Relaxed point defects in K4RbBa3Hf4Bi4O24 (P-43m)

Each is one defect in a periodic cell, named by the atoms that it adds and removes. Nearby atoms may have rearranged, and its site needn't be the most stable one. Unless it was free, the lattice is the bulk crystal's, which may come from another functional.

One O vacancy (Ba6Bi8Hf8K8O47Rb2), relaxed in r2SCAN:
79
Lattice="8.3391 8.3391 0 8.3391 0 8.3391 -16.6781 -16.6781 -16.6781" pbc="T T T"
O -10.461 -10.461 -16.669
Hf -14.617 -14.617 -14.837
Hf -10.403 -10.403 -14.617
O -8.349 -10.448 -14.573
O -12.576 -14.609 -14.523
O -6.231 -8.278 -14.418
Rb -12.478 -12.478 -12.516
Ba -8.357 -12.493 -12.533
O -10.417 -10.417 -12.526
K -8.401 -8.401 -12.52
O -6.235 -8.299 -10.645
O -4.219 -6.276 -10.519
Hf -10.379 -14.609 -10.418
O -6.256 -12.502 -10.39
O -8.326 -10.451 -10.448
Bi -10.416 -10.416 -10.421
Hf -6.278 -10.427 -10.423
O -4.185 -10.404 -10.414
O -2.117 -8.322 -10.445
O -2.087 -4.188 -10.416
Bi -6.276 -6.276 -10.252
O -6.22 -10.439 -8.358
O -2.095 -6.221 -8.355
K -0.033 -4.127 -8.368
K -4.137 -8.358 -8.31
O -6.258 -6.258 -8.271
Ba -4.139 -4.139 -8.302
O -2.122 -2.122 -8.335
K -0.038 -0.038 -8.297
Bi -6.262 -10.417 -6.263
O -4.16 -10.426 -6.271
O -4.177 -6.259 -6.281
Bi -2.067 -6.266 -6.259
O -2.065 -4.158 -6.271
Hf -2.06 -2.06 -6.293
O -2.108 -8.349 -6.234
O 2.069 -4.237 -6.184
O -0.009 -2.118 -6.243
O 2.121 0.009 -6.198
Hf 2.066 2.066 -6.23
O 0.061 -6.231 -6.079
Ba -4.154 -8.357 -4.194
O -2.121 -6.265 -4.155
Rb -4.16 -4.16 -4.183
Ba -0.073 -4.089 -4.18
O -2.07 -2.07 -4.187
O 2.066 -2.089 -4.158
K -0.005 -0.005 -4.189
O 2.096 2.096 -4.189
O 0.04 -6.235 -2.306
O 2.063 -4.219 -2.18
O -2.065 -4.185 -2.075
Bi -2.07 -2.07 -2.072
O 0.017 -2.117 -2.106
O 4.151 -2.087 -2.077
Hf 2.069 -2.039 -2.079
O 2.12 -0.004 -2.139
O 6.227 0.014 -2.109
Bi 2.077 2.077 -2.14
O 4.176 2.083 -2.051
Hf 6.251 2.061 -2.084
O 2.07 2.07 -0.055
O 2.119 -2.095 -0.016
K 4.212 -0.033 -0.029
O 6.239 2.119 -0.019
Ba 4.218 4.218 -0.028
K 8.32 4.202 0.029
K 8.289 8.289 -0.035
O 2.08 -4.177 2.058
O 4.181 -2.065 2.068
O 6.221 -0.009 2.096
Bi 6.262 2.077 2.076
O 8.348 2.121 2.141
O 6.252 4.179 2.068
Bi 10.412 6.272 2.08
Ba 4.25 -0.073 4.159
O 6.25 2.066 4.181
O 10.413 6.218 4.184
O 8.335 2.12 6.2
